Relaxed point defects in Ba2Cu2ZrS5 (C2/m)

Each is one defect in a periodic cell, named by the atoms that it adds and removes. Nearby atoms may have rearranged, and its site needn't be the most stable one. Unless it was free, the lattice is the bulk crystal's, which may come from another functional.

One S vacancy (Ba10Cu10S24Zr5, charge +2), relaxed in r2SCAN:
49
Lattice="3.9883 -3.9549 -8.2647 -2.852 5.9324 -8.2374 6.8403 9.8873 -0.0273" pbc="T T T"
S 6.28 9.867 -16.113
Cu 0.956 3.945 -14.34
Cu 7.509 9.873 -14.191
S 1.889 1.955 -13.997
Ba 4.369 3.975 -14.043
Ba 4.341 7.915 -14.015
S 1.812 5.943 -13.93
S 6.003 5.949 -12.401
S 6.017 9.986 -12.424
S 3.227 -0.002 -10.692
S 3.245 3.941 -10.733
Cu 4.458 5.908 -10.682
S 3.269 7.907 -10.746
Ba 7.601 7.918 -10.731
Cu 4.5 9.859 -10.686
Cu 4.469 1.948 -10.648
Ba 0.838 1.96 -10.648
Ba 0.859 5.974 -10.639
S -1.108 3.98 -8.791
S 5.693 1.964 -8.694
S 5.695 5.919 -8.737
S 5.719 9.869 -8.736
Zr 4.005 0.079 -8.278
Zr 3.976 3.976 -8.256
Zr 4.004 7.89 -8.276
Zr 3.976 11.787 -8.254
S 2.261 1.996 -7.796
S 2.285 5.946 -7.794
S 2.289 9.902 -7.836
S 9.088 7.885 -7.743
Ba 7.12 5.897 -5.893
Cu 3.514 9.921 -5.882
Ba 7.143 9.902 -5.884
Cu 3.479 2.006 -5.845
Ba 0.38 3.944 -5.801
S 4.711 3.959 -5.785
Cu 3.52 5.957 -5.849
S 4.735 7.925 -5.799
S 4.755 11.868 -5.84
S 1.963 1.88 -4.107
S 1.977 5.918 -4.13
S 6.166 5.922 -2.603
Ba 3.638 3.945 -2.514
Ba 3.612 7.897 -2.491
S 6.092 9.91 -2.536
Cu 0.472 1.992 -2.341
Cu 7.025 7.918 -2.196
S 1.7 1.999 -0.418
Zr 0.002 0 -0.002

One Ba vacancy (Ba9Cu10S25Zr5, charge -2), loosely relaxed in r2SCAN:
49
Lattice="3.9883 -3.9549 -8.2647 -2.852 5.9324 -8.2374 6.8403 9.8873 -0.0273" pbc="T T T"
S 6.258 9.892 -16.076
S 1.891 1.986 -14.069
Cu 0.663 3.954 -14.08
Cu 7.492 9.921 -14.117
Ba 4.343 3.967 -14.009
S 1.896 5.93 -14.031
Ba 4.361 7.935 -14.037
S 6.023 5.99 -12.36
S 5.931 9.944 -12.429
Ba 7.631 8.165 -10.753
S 3.318 0.023 -10.732
S 3.303 3.908 -10.727
Ba 0.782 5.686 -10.728
Cu 4.468 5.894 -10.653
S 3.205 7.86 -10.72
Cu 4.453 9.868 -10.685
Cu 4.523 1.958 -10.632
S 5.745 1.978 -8.691
S -1.183 3.964 -8.691
S 5.697 5.962 -8.709
S -1.116 7.89 -8.68
S 5.633 9.862 -8.717
Zr 3.981 0.019 -8.297
Zr 3.972 3.931 -8.287
Zr 3.985 7.925 -8.27
Zr 4.013 11.895 -8.307
Zr -2.835 5.944 -8.23
S 2.293 1.98 -7.835
S 2.265 5.903 -7.789
S 9.116 7.948 -7.839
S 2.256 9.89 -7.783
Cu 3.504 1.992 -5.894
Cu 3.544 5.928 -5.869
Cu 3.522 9.914 -5.853
Ba 7.208 9.906 -5.856
Ba 0.365 3.943 -5.775
S 4.75 3.949 -5.793
Ba 7.204 5.92 -5.842
S 4.726 7.922 -5.789
S 4.735 11.891 -5.809
S 8.754 7.889 -4.213
S 2.028 1.918 -4.117
S 2.038 5.931 -4.12
S 6.054 5.921 -2.491
S 6.067 9.914 -2.494
Cu 0.491 1.969 -2.392
Ba 3.621 3.893 -2.446
Cu 7.312 7.875 -2.443
Ba 3.635 7.958 -2.437

One Ba vacancy (Ba9Cu10S25Zr5, charge -1, atomic moments summing to 0.9 μB), loosely relaxed in r2SCAN:
49
Lattice="3.9883 -3.9549 -8.2647 -2.852 5.9324 -8.2374 6.8403 9.8873 -0.0273" pbc="T T T"
S 6.263 9.89 -16.069
S 1.882 1.979 -14.071
Cu 7.482 9.913 -14.06
Cu 0.661 3.937 -14.046
Ba 4.363 3.973 -14.014
S 1.89 5.915 -14.026
Ba 4.36 7.927 -14.049
S 6.031 6.02 -12.351
S 5.935 9.985 -12.409
S 3.327 0.022 -10.733
S 3.314 3.912 -10.73
Ba 0.8 5.676 -10.714
Cu 4.459 5.911 -10.671
S 3.217 7.878 -10.721
Ba 7.642 8.17 -10.73
Cu 4.45 9.892 -10.704
Cu 4.527 1.961 -10.642
S 5.745 1.976 -8.693
S -1.193 3.965 -8.705
S 5.69 5.964 -8.72
S -1.121 7.88 -8.682
S 5.629 9.864 -8.719
Zr 3.988 0.023 -8.297
Zr 3.974 3.926 -8.287
Zr 3.986 7.92 -8.268
Zr 4.005 11.887 -8.31
Zr -2.831 5.941 -8.243
S 2.305 1.979 -7.837
S 2.268 5.902 -7.796
S 9.128 7.948 -7.84
S 2.261 9.891 -7.787
Cu 3.499 1.97 -5.872
Cu 3.537 5.927 -5.864
Ba 7.181 5.93 -5.881
Ba 7.2 9.896 -5.864
Ba 0.38 3.937 -5.782
S 4.733 3.94 -5.788
S 4.71 7.924 -5.783
Cu 3.519 9.918 -5.842
S 4.732 11.899 -5.81
S 8.774 7.842 -4.2
S 2.028 1.89 -4.106
S 2.04 5.926 -4.119
S 6.053 5.935 -2.498
Cu 7.3 7.904 -2.483
S 6.064 9.913 -2.5
Cu 0.489 1.972 -2.401
Ba 3.623 3.889 -2.442
Ba 3.623 7.961 -2.436

One Cu vacancy (Ba10Cu9S25Zr5, charge -1), relaxed in r2SCAN:
49
Lattice="3.9883 -3.9549 -8.2647 -2.852 5.9324 -8.2374 6.8403 9.8873 -0.0273" pbc="T T T"
S 6.265 9.883 -16.065
Cu 0.669 3.964 -14.097
Ba 4.327 7.911 -14.1
Cu 7.503 9.887 -14.119
S 1.874 1.976 -14.028
Ba 4.346 3.951 -14.002
S -0.852 3.949 -12.356
S 5.98 5.959 -12.39
S 5.99 9.884 -12.393
S 3.267 -0.07 -10.721
Ba 0.881 1.973 -10.746
S 3.267 3.994 -10.727
Ba 0.805 5.928 -10.69
Cu 4.433 5.963 -10.661
S 3.234 7.948 -10.73
Ba 7.63 7.9 -10.71
Cu 4.476 9.903 -10.666
S 5.665 1.967 -8.747
S -1.14 3.944 -8.688
S 5.698 5.948 -8.721
S -1.139 7.876 -8.685
S 5.707 9.896 -8.722
Zr 4.002 0.024 -8.326
Zr 3.987 3.944 -8.316
Zr 3.977 7.903 -8.256
Zr 4.003 11.862 -8.269
S 2.27 1.98 -7.831
S 2.282 5.948 -7.803
S 9.114 7.893 -7.825
S 2.281 9.894 -7.803
Cu 3.505 2.002 -5.881
Cu 3.521 9.915 -5.858
S 4.724 0.01 -5.813
Ba 0.372 3.972 -5.754
S 4.738 3.962 -5.828
Ba 7.195 5.937 -5.811
Cu 3.498 5.962 -5.834
S 4.744 7.932 -5.806
Ba 7.217 9.876 -5.838
S 4.748 11.871 -5.797
S 1.997 1.953 -4.13
S 2.003 5.926 -4.133
Ba 3.568 3.976 -2.461
S 6.072 5.923 -2.49
Ba 3.551 7.882 -2.457
S 6.079 9.838 -2.488
Cu 0.463 1.911 -2.392
Cu 7.309 7.866 -2.418
Zr 6.837 9.886 -0.032

One Zr vacancy (Ba10Cu10S25Zr4, charge -4), relaxed in r2SCAN:
49
Lattice="3.9883 -3.9549 -8.2647 -2.852 5.9324 -8.2374 6.8403 9.8873 -0.0273" pbc="T T T"
S 6.175 9.608 -16.021
Cu 7.575 9.9 -14.161
Ba 4.232 3.924 -14.084
Cu 0.707 3.963 -14.132
Ba 4.367 7.864 -14.097
S 1.881 1.982 -13.875
S 5.98 5.893 -12.399
S 5.96 9.827 -12.409
Ba 0.792 1.948 -10.789
S 3.256 0.034 -10.743
Cu 4.431 2.069 -10.68
S 3.168 4.007 -10.719
Cu 4.443 5.931 -10.672
S 3.16 7.864 -10.728
Ba 7.719 7.865 -10.733
Cu 4.435 9.79 -10.678
Ba 0.54 5.93 -10.519
S -1.016 3.659 -8.766
S 5.707 5.932 -8.751
S 5.689 2.078 -8.744
S 5.699 9.795 -8.746
Zr 3.969 3.923 -8.26
Zr 4.005 7.944 -8.274
Zr 4.004 11.96 -8.285
Zr 3.969 -0.092 -8.248
S 2.276 2.073 -7.788
S 2.268 5.934 -7.782
S 8.989 8.208 -7.765
S 2.284 9.789 -7.79
Ba 7.434 5.934 -6.014
Cu 3.539 2.077 -5.856
Cu 3.534 5.934 -5.861
Cu 3.543 9.797 -5.857
S 4.722 0.047 -5.774
Ba 0.255 3.999 -5.801
S 4.815 4.002 -5.807
S 4.806 7.86 -5.815
S 4.718 11.832 -5.792
Ba 7.181 9.923 -5.745
S 8.832 7.911 -4.162
S 2.015 2.04 -4.125
S 1.995 5.974 -4.136
S 6.093 9.884 -2.659
S 6.104 5.889 -2.523
Ba 3.742 7.941 -2.45
Cu 0.4 1.965 -2.374
Ba 3.607 4.005 -2.438
Cu 7.269 7.902 -2.399
S 1.799 2.259 -0.512

One Zr vacancy (Ba10Cu10S25Zr4, charge -3, atomic moments summing to 0.8 μB), relaxed in r2SCAN:
49
Lattice="3.9883 -3.9549 -8.2647 -2.852 5.9324 -8.2374 6.8403 9.8873 -0.0273" pbc="T T T"
S 6.18 9.619 -16.021
Ba 4.255 3.949 -14.09
Cu 0.68 3.961 -14.113
Ba 4.36 7.866 -14.092
Cu 7.548 9.921 -14.125
S 1.821 2.007 -13.848
S 5.983 5.896 -12.402
S 5.957 9.834 -12.391
S 3.268 0.017 -10.763
Ba 0.81 1.936 -10.739
Cu 4.424 2.054 -10.682
S 3.167 4.005 -10.726
Cu 4.441 5.926 -10.684
S 3.166 7.865 -10.731
Ba 7.722 7.858 -10.743
Cu 4.433 9.798 -10.681
Ba 0.565 5.941 -10.512
S 5.687 2.068 -8.751
S -1.02 3.651 -8.764
S 5.709 5.933 -8.764
S 5.696 9.8 -8.748
Zr 3.988 -0.078 -8.262
Zr 3.969 3.93 -8.262
Zr 4.005 7.937 -8.273
Zr 3.987 11.945 -8.271
S 2.28 2.066 -7.786
S 2.264 5.934 -7.768
S 8.995 8.216 -7.769
S 2.287 9.798 -7.786
Ba 7.408 5.929 -6.023
Cu 3.542 2.069 -5.853
Cu 3.536 5.939 -5.851
Cu 3.549 9.812 -5.855
S 4.712 0.04 -5.771
Ba 0.252 4.002 -5.792
S 4.81 4.001 -5.802
S 4.808 7.861 -5.808
Ba 7.164 9.932 -5.794
S 4.704 11.85 -5.771
S 8.833 7.911 -4.161
S 2.017 2.033 -4.142
S 1.992 5.97 -4.133
S 6.153 9.86 -2.686
S 6.113 5.895 -2.526
Cu 0.425 1.947 -2.409
Ba 3.616 3.992 -2.442
Ba 3.72 7.929 -2.445
Cu 7.295 7.905 -2.419
S 1.792 2.247 -0.514

One interstitial S atom (Ba10Cu10S26Zr5, charge -2), relaxed in r2SCAN:
51
Lattice="3.9883 -3.9549 -8.2647 -2.852 5.9324 -8.2374 6.8403 9.8873 -0.0273" pbc="T T T"
Ba 4.432 3.944 -14.058
Cu 0.662 3.993 -14.06
Ba 4.346 7.922 -14.055
Cu 7.462 9.929 -14.126
S 1.844 2.002 -14.016
S 2.012 5.867 -13.982
S 6.036 5.971 -12.406
S 5.967 9.906 -12.374
S -0.86 3.963 -12.305
S 3.453 3.933 -10.86
Ba 0.921 1.958 -10.772
S 3.288 7.961 -10.774
S 3.315 -0.091 -10.738
Cu 4.52 1.856 -10.682
Ba 0.902 5.899 -10.666
Cu 4.51 6.001 -10.676
Ba 7.574 7.95 -10.667
Cu 4.432 9.968 -10.662
S 5.703 1.953 -8.716
S 5.693 5.988 -8.712
S -1.113 7.743 -8.698
S 5.702 10.062 -8.735
S 5.342 13.929 -8.731
S 1.227 3.806 -8.414
Zr 4.18 -0.064 -8.269
Zr 3.679 3.91 -8.289
Zr 10.686 5.967 -8.282
Zr 4.109 7.982 -8.292
Zr 3.911 11.932 -8.282
S 8.954 3.973 -7.765
S 2.356 6.358 -7.773
S 9.059 7.888 -7.77
S 2.239 9.959 -7.793
S 2.389 1.431 -7.704
S 4.677 3.943 -5.903
Cu 3.584 5.984 -5.882
Cu 3.543 9.911 -5.895
Cu 3.592 1.904 -5.829
Ba 7.174 5.949 -5.804
S 4.801 7.974 -5.784
Ba 7.205 9.901 -5.791
S 4.692 11.905 -5.807
Ba 0.25 3.96 -5.594
S 2.051 1.945 -4.108
S 2.086 5.905 -4.128
S 5.976 5.941 -2.535
Cu 7.149 7.918 -2.503
S 5.958 9.912 -2.523
Cu 0.503 1.853 -2.412
Ba 3.633 3.916 -2.418
Ba 3.52 7.924 -2.382

One interstitial Ba atom (Ba11Cu10S25Zr5, charge +2), loosely relaxed in r2SCAN:
51
Lattice="3.9883 -3.9549 -8.2647 -2.852 5.9324 -8.2374 6.8403 9.8873 -0.0273" pbc="T T T"
S 6.248 9.832 -16.071
Ba 4.524 7.837 -14.254
S 1.94 5.943 -14.112
Cu 7.424 9.918 -14.065
S 1.769 1.988 -14.01
Ba 4.379 3.827 -14.005
S 5.936 5.87 -12.425
S 5.763 9.872 -12.431
S 3.227 3.919 -10.975
Cu 4.471 1.932 -10.868
S 3.245 -0.037 -10.794
Ba 0.707 1.916 -10.793
Cu 4.363 5.947 -10.784
Ba 7.592 7.924 -10.842
Ba 0.723 5.915 -10.622
S 3.154 7.903 -10.574
S 3.165 11.787 -10.635
Cu 4.471 9.858 -10.521
S 5.747 6.174 -8.967
S 5.439 2 -8.778
S -1.167 3.923 -8.686
S 5.759 9.923 -8.667
Zr 3.754 3.98 -8.549
Zr 3.782 -0.018 -8.283
Zr 3.944 15.694 -8.26
Zr 4.15 7.897 -8.238
Zr 4.025 11.831 -8.215
S 9.066 7.938 -7.867
S 2.155 2.027 -7.821
S 2.208 5.903 -7.824
S 2.396 9.859 -7.643
S 5.293 4.256 -6.726
Cu 3.609 6.007 -6.084
Ba 7.455 6.115 -5.996
Cu 3.472 -1.861 -5.87
Cu 3.107 1.412 -5.894
Ba 0.29 3.961 -5.748
S 4.789 7.892 -5.739
Cu 3.603 9.883 -5.726
Ba 7.054 9.913 -5.664
S 4.689 11.915 -5.719
Ba 4.647 3.718 -4.222
S 1.999 -1.902 -4.079
S 2.283 5.709 -4.118
S 2.088 2.083 -4.018
S 6.058 9.84 -2.484
Cu 0.439 1.895 -2.392
Cu 7.262 7.83 -2.426
Ba 3.593 7.902 -2.445
Ba 3.22 3.929 -1.525
S 1.562 1.847 -0.358

One interstitial Cu atom (Ba10Cu11S25Zr5, charge +1), loosely relaxed in r2SCAN:
51
Lattice="3.9883 -3.9549 -8.2647 -2.852 5.9324 -8.2374 6.8403 9.8873 -0.0273" pbc="T T T"
Ba 4.339 3.913 -14.074
Cu 0.613 3.999 -14.132
S 1.903 5.901 -14.065
Ba 4.374 7.88 -14.07
Cu 7.464 9.887 -14.131
S 1.785 2.008 -14.046
S 5.95 5.888 -12.392
S 5.951 9.887 -12.402
S 3.221 -0.014 -10.763
S 3.248 3.942 -10.818
Cu 4.445 1.931 -10.7
Ba 0.752 1.965 -10.727
Ba 0.781 5.949 -10.731
Cu 4.444 5.937 -10.667
S 3.211 7.917 -10.722
Ba 7.596 7.914 -10.749
Cu 4.444 9.864 -10.662
S 5.695 5.941 -8.75
S 5.654 1.976 -8.743
S -1.173 3.953 -8.707
S 5.69 9.898 -8.727
Zr 3.966 3.969 -8.381
Zr 3.928 -0.008 -8.288
Zr 10.777 5.923 -8.316
Zr 4.021 7.902 -8.282
Zr 3.989 11.861 -8.275
S 2.254 2.003 -7.854
S 9.077 7.927 -7.867
S 9.099 3.955 -7.845
S 2.272 5.925 -7.835
S 2.319 9.865 -7.704
Cu 3.539 1.846 -5.992
S 4.865 3.96 -5.95
Cu 3.554 6.07 -5.964
Ba 7.238 5.965 -5.857
Ba 0.122 3.973 -5.836
S 4.788 7.928 -5.789
Cu 3.546 9.868 -5.784
Ba 7.188 9.943 -5.843
S 4.682 11.853 -5.775
Cu 2.974 3.95 -4.859
S 1.972 -1.937 -4.137
S 2.031 2.05 -4.145
S 2.038 5.854 -4.133
S 6.068 5.898 -2.48
Ba 3.64 7.891 -2.49
S 6.11 9.887 -2.524
Cu 0.473 1.984 -2.425
Cu 7.289 7.867 -2.436
Ba 3.625 3.942 -2.036
S 1.663 1.945 -0.449

One interstitial Zr atom (Ba10Cu10S25Zr6, charge +4), loosely relaxed in r2SCAN:
51
Lattice="3.9883 -3.9549 -8.2647 -2.852 5.9324 -8.2374 6.8403 9.8873 -0.0273" pbc="T T T"
S 6.301 9.792 -16.144
Cu 7.483 9.813 -14.195
S 1.753 1.962 -14.077
Ba 4.147 3.951 -14.142
Ba 4.348 7.78 -14.115
S 5.929 9.791 -12.497
S 5.938 5.794 -12.428
Ba 0.711 1.936 -10.872
S 3.204 3.911 -10.851
Ba 0.681 5.857 -10.878
S 3.181 7.876 -10.879
Ba 7.625 7.859 -10.879
S 3.237 -0.033 -10.827
Cu 4.387 9.882 -10.834
Cu 4.422 1.942 -10.746
Cu 4.413 5.909 -10.72
Ba 7.461 4.007 -10.477
Cu 4.608 13.892 -10.535
S 5.66 9.879 -8.893
S 5.636 1.922 -8.78
S -1.078 3.892 -8.68
S 5.524 5.919 -8.721
Zr 3.989 8.049 -8.587
Zr 3.924 3.748 -8.493
Zr 3.899 -0.136 -8.345
Zr 3.977 11.859 -8.278
Zr 4.032 15.765 -8.349
S 9.086 7.856 -7.974
S 2.234 1.957 -7.929
S 2.285 9.834 -7.853
S 2.23 5.928 -7.787
Ba 7.465 5.763 -6.179
Ba 7.294 9.968 -6.062
Cu 3.41 -1.979 -5.947
S 4.612 -0.032 -5.872
Cu 3.406 1.932 -5.946
S 4.811 8.077 -5.864
Cu 3.424 9.976 -5.876
S 4.711 11.822 -5.855
S 4.755 3.82 -5.843
Ba 0.198 3.931 -5.782
Zr 3.646 5.946 -5.812
S 8.589 7.85 -4.308
S 1.957 2.015 -4.19
S 1.99 5.957 -4.123
Cu 6.026 7.542 -4.127
S 5.97 5.913 -2.567
S 6.065 9.792 -2.563
Cu 0.426 1.896 -2.484
Ba 3.564 3.867 -2.357
S 1.68 1.914 -0.54

S in place of one Ba atom (Ba9Cu10S26Zr5, charge -2), loosely relaxed in r2SCAN:
50
Lattice="3.9883 -3.9549 -8.2647 -2.852 5.9324 -8.2374 6.8403 9.8873 -0.0273" pbc="T T T"
S 1.887 1.98 -14.09
Cu 0.661 3.956 -14.057
Cu 7.463 9.932 -14.114
Ba 4.361 3.968 -13.992
S 1.957 5.913 -14.027
Ba 4.363 7.972 -13.964
S 6.03 6.063 -12.339
S 6.043 10.224 -12.243
S 7.368 11.202 -11.019
Ba 0.746 5.574 -10.764
S 3.566 -0.065 -10.721
S 3.33 3.903 -10.736
Cu 4.452 5.913 -10.667
S 3.141 7.845 -10.744
Ba 7.741 8.211 -10.703
Cu 4.328 9.819 -10.685
Cu 4.573 1.997 -10.619
S 5.782 2.002 -8.657
S -1.236 3.921 -8.692
S 5.667 5.974 -8.724
S 5.498 9.827 -8.704
S -1.061 7.811 -8.648
Zr 4.023 0.001 -8.298
Zr 3.981 3.912 -8.295
Zr 3.927 7.894 -8.259
Zr 3.932 11.863 -8.305
Zr -2.807 5.938 -8.244
S 2.329 1.953 -7.842
S 9.05 3.96 -7.795
S 2.236 5.853 -7.79
S 9.147 7.97 -7.843
S 2.18 9.878 -7.761
Ba 7.167 9.946 -5.959
Cu 3.57 1.962 -5.913
Cu 3.536 5.924 -5.88
Ba 7.147 6.009 -5.94
Cu 3.491 9.905 -5.863
Ba 0.362 3.952 -5.765
S 4.759 3.958 -5.785
S 4.697 7.925 -5.797
S 4.68 11.903 -5.79
S 8.611 7.977 -4.321
S 2.056 1.874 -4.166
S 2.054 5.94 -4.125
S 5.989 5.903 -2.492
Cu 7.28 7.827 -2.455
S 6.053 9.883 -2.49
Cu 0.606 1.801 -2.377
Ba 3.55 3.87 -2.426
Ba 3.609 7.983 -2.43

S in place of one Ba atom (Ba9Cu10S26Zr5, charge -1, atomic moments summing to 0.7 μB), loosely relaxed in r2SCAN:
50
Lattice="3.9883 -3.9549 -8.2647 -2.852 5.9324 -8.2374 6.8403 9.8873 -0.0273" pbc="T T T"
S 1.905 1.992 -14.111
Cu 7.483 9.939 -14.141
Cu 0.662 3.944 -14.046
Ba 4.361 3.961 -14.005
S 1.926 5.921 -14.029
Ba 4.342 7.949 -14.001
S 6.023 6.056 -12.351
S 6.159 10.233 -12.225
S 7.468 11.21 -11.025
S 3.422 -0.049 -10.75
S 3.208 7.869 -10.756
S 3.334 3.895 -10.732
Ba 0.781 5.612 -10.747
Cu 4.464 5.893 -10.663
Cu 4.414 9.847 -10.706
Cu 4.521 1.925 -10.634
Ba 7.676 8.097 -10.615
S 5.747 1.983 -8.676
S -1.227 3.936 -8.69
S 5.676 5.965 -8.711
S -1.115 7.867 -8.688
S 5.523 9.833 -8.687
Zr 3.989 0.04 -8.271
Zr 3.977 3.939 -8.301
Zr 3.958 11.879 -8.295
Zr 3.928 7.906 -8.246
S 2.296 1.967 -7.855
S 9.047 3.961 -7.792
S 2.244 5.877 -7.797
S 9.136 7.961 -7.818
S 2.194 9.875 -7.778
Cu 3.526 1.949 -5.922
Cu 3.53 5.92 -5.874
Ba 7.142 5.997 -5.887
Cu 3.484 9.893 -5.872
Ba 7.159 9.913 -5.91
S 4.74 3.942 -5.788
Ba 0.357 3.953 -5.787
S 4.693 7.916 -5.789
S 4.668 11.895 -5.789
S 8.674 7.942 -4.263
S 2.047 1.886 -4.151
S 2.032 5.921 -4.126
S 6.036 5.903 -2.506
Ba 3.605 7.938 -2.452
S 6.049 9.89 -2.499
Cu 0.547 1.871 -2.424
Ba 3.594 3.89 -2.442
Cu 7.293 7.846 -2.444
Zr 0.027 0.028 -0.013

S in place of one Cu atom (Ba10Cu9S26Zr5, charge +3), loosely relaxed in r2SCAN:
50
Lattice="3.9883 -3.9549 -8.2647 -2.852 5.9324 -8.2374 6.8403 9.8873 -0.0273" pbc="T T T"
S 6.243 9.897 -16.037
Cu 0.675 3.968 -14.051
Ba 4.337 3.985 -14.111
Cu 7.516 9.917 -14.112
S 1.917 1.972 -14
S 1.909 5.95 -14.021
Ba 4.43 7.934 -13.969
S 6.023 9.911 -12.354
S -0.823 3.994 -12.34
S 5.972 5.875 -12.35
S 4.47 1.677 -10.952
S 3.399 -0.145 -10.792
Ba 0.787 2.032 -10.716
S 3.162 4.198 -10.695
Ba 0.711 5.996 -10.652
Ba 7.557 7.876 -10.734
S 3.281 7.956 -10.7
Cu 4.483 6.022 -10.601
Cu 4.497 9.902 -10.633
S 5.489 1.9 -9.121
S -1.164 3.946 -8.717
S 5.679 5.972 -8.656
S 5.714 9.903 -8.678
Zr 3.828 4.158 -8.301
Zr 4.041 8.036 -8.281
Zr 3.951 11.884 -8.232
Zr 4.018 15.747 -8.232
Zr 3.895 -0.173 -8.06
S 2.316 1.932 -7.876
S 9.094 7.882 -7.788
S 2.253 9.927 -7.778
S 2.216 5.993 -7.738
Ba 0.328 3.871 -6.015
Cu 3.527 1.956 -5.936
S 4.761 3.912 -5.88
Cu 3.635 5.907 -5.932
Cu 3.495 9.913 -5.827
S 4.702 11.87 -5.769
Ba 7.196 5.954 -5.745
S 4.641 7.902 -5.711
Ba 7.15 9.866 -5.739
S 2.014 2.039 -4.189
S 2.012 5.821 -4.183
Cu 0.538 1.881 -2.459
Ba 3.775 3.902 -2.463
S 6.114 5.938 -2.487
S 6.103 9.891 -2.467
Ba 3.71 7.948 -2.437
Cu 7.301 7.91 -2.443
S 1.679 1.975 -0.44

S in place of one Zr atom (Ba10Cu10S26Zr4, charge -2), loosely relaxed in r2SCAN:
50
Lattice="3.9883 -3.9549 -8.2647 -2.852 5.9324 -8.2374 6.8403 9.8873 -0.0273" pbc="T T T"
S 6.311 9.63 -16.071
Cu 0.713 3.963 -14.148
Ba 4.23 3.952 -14.054
Cu 7.577 9.881 -14.144
S 1.868 5.988 -13.968
Ba 4.32 7.872 -14.048
S 1.864 1.979 -13.891
S 5.987 5.932 -12.389
S 5.971 9.847 -12.426
Ba 0.871 1.98 -10.862
S 3.281 0.01 -10.735
S 3.219 4.001 -10.708
Cu 4.444 5.945 -10.665
S 3.179 7.876 -10.717
Ba 7.677 7.886 -10.716
Cu 4.433 9.825 -10.7
Cu 4.603 13.606 -10.662
Cu 4.467 2.021 -10.635
Ba 0.621 5.928 -10.551
S -0.943 3.606 -8.762
S 5.739 9.764 -8.797
S 5.742 2.107 -8.725
S 9.536 5.715 -8.681
S 5.695 5.959 -8.729
Zr 4.197 11.797 -8.319
Zr 4.063 -0.02 -8.239
Zr 3.983 3.943 -8.246
Zr 3.957 7.898 -8.239
S 2.299 2.099 -7.789
S 2.273 5.961 -7.751
S 9.021 8.338 -7.775
S 2.322 9.845 -7.775
Ba 7.325 5.981 -5.927
Ba 7.239 9.957 -5.942
Cu 3.541 2.068 -5.844
Ba 0.266 4.017 -5.786
S 4.783 4.009 -5.763
Cu 3.549 5.982 -5.832
S 4.824 7.902 -5.773
Cu 3.567 9.819 -5.833
S 4.751 11.82 -5.758
S 1.962 -1.897 -4.18
S 1.967 1.991 -4.13
S 1.99 5.965 -4.128
Ba 3.628 3.975 -2.462
S 6.086 5.883 -2.499
Ba 3.623 7.929 -2.498
S 6.274 9.795 -2.362
Cu 0.541 2.018 -2.341
S 1.852 2.27 -0.479

S in place of one Zr atom (Ba10Cu10S26Zr4, charge -4), loosely relaxed in r2SCAN:
50
Lattice="3.9883 -3.9549 -8.2647 -2.852 5.9324 -8.2374 6.8403 9.8873 -0.0273" pbc="T T T"
S 6.095 9.437 -15.915
Cu 0.67 3.962 -14.095
Cu 7.526 9.862 -14.132
Ba 4.216 3.931 -14.009
Ba 4.301 7.828 -13.975
S 1.843 1.966 -13.944
S 5.901 9.878 -12.374
S 5.985 5.892 -12.317
Ba 0.85 2.012 -10.905
S 3.238 0.188 -10.728
S 3.137 4.059 -10.675
S 3.071 7.794 -10.661
S 3.236 11.694 -10.698
Cu 4.463 2.181 -10.626
Cu 4.421 5.944 -10.629
Ba 7.524 7.992 -10.629
Cu 4.368 9.682 -10.643
Cu 4.679 13.388 -10.511
Ba 0.299 5.874 -10.279
S 5.724 2.098 -8.71
S 5.708 5.921 -8.73
S 5.628 9.709 -8.719
S -0.823 3.292 -8.601
Zr 3.984 -0.042 -8.235
Zr 4.004 3.917 -8.234
Zr 3.947 7.866 -8.213
Zr 3.96 11.823 -8.179
S 2.319 2.069 -7.763
S 9.038 8.177 -7.809
S 2.245 5.89 -7.679
S 2.241 9.718 -7.708
Ba 7.436 5.94 -6.044
Ba 7.262 9.972 -5.98
Cu 3.593 2.118 -5.848
S 4.838 4.035 -5.766
Cu 3.566 5.983 -5.792
S 4.844 7.886 -5.763
Cu 3.514 9.812 -5.803
S 4.687 0.034 -5.746
Ba 0.257 3.997 -5.682
S 4.696 11.81 -5.695
S 8.719 7.972 -4.169
S 2.097 1.985 -4.12
S 2.041 6.019 -4.057
S 5.961 10.395 -3.153
Cu 0.553 2.346 -2.477
Ba 3.618 4.003 -2.402
Ba 3.943 8.032 -2.429
S 6.662 9.394 -1.489
S 1.806 2.32 -0.501

S in place of one Zr atom (Ba10Cu10S26Zr4, charge -3, atomic moments summing to 0.8 μB), loosely relaxed in r2SCAN:
50
Lattice="3.9883 -3.9549 -8.2647 -2.852 5.9324 -8.2374 6.8403 9.8873 -0.0273" pbc="T T T"
S 6.128 9.48 -15.936
Cu 0.676 3.947 -14.106
Cu 7.514 9.876 -14.111
Ba 4.22 3.928 -14.019
Ba 4.304 7.832 -14.004
S 1.832 1.97 -13.918
S 5.894 9.877 -12.377
S 5.977 5.894 -12.321
Ba 0.845 1.999 -10.874
S 3.247 0.177 -10.721
S 3.146 4.048 -10.677
S 3.093 7.811 -10.657
S 3.255 11.703 -10.695
Cu 4.468 2.169 -10.632
Cu 4.416 5.943 -10.636
Ba 7.498 8.001 -10.626
Cu 4.383 9.7 -10.639
Cu 4.676 13.429 -10.525
Ba 0.436 5.885 -10.353
S 5.721 2.092 -8.709
S 5.704 5.919 -8.729
S 5.638 9.724 -8.713
S -0.855 3.35 -8.608
Zr 3.986 -0.053 -8.236
Zr 4.001 3.921 -8.232
Zr 3.952 7.871 -8.2
Zr 3.967 11.82 -8.164
S 2.308 2.061 -7.771
S 9.05 8.155 -7.819
S 2.252 5.898 -7.681
S 2.251 9.733 -7.708
Ba 7.42 5.946 -6.03
Ba 7.264 9.951 -5.988
Cu 3.576 2.099 -5.852
S 4.817 4.021 -5.758
Cu 3.573 5.985 -5.793
Cu 3.516 9.823 -5.793
S 4.689 0.029 -5.746
Ba 0.253 4.006 -5.695
S 4.839 7.895 -5.748
S 4.7 11.82 -5.685
S 8.731 7.979 -4.157
S 2.075 1.984 -4.123
S 2.032 5.997 -4.073
S 5.994 10.431 -3.091
Cu 0.557 2.315 -2.467
Ba 3.856 7.974 -2.455
Ba 3.63 4.002 -2.409
S 6.587 9.346 -1.48
S 1.804 2.291 -0.509
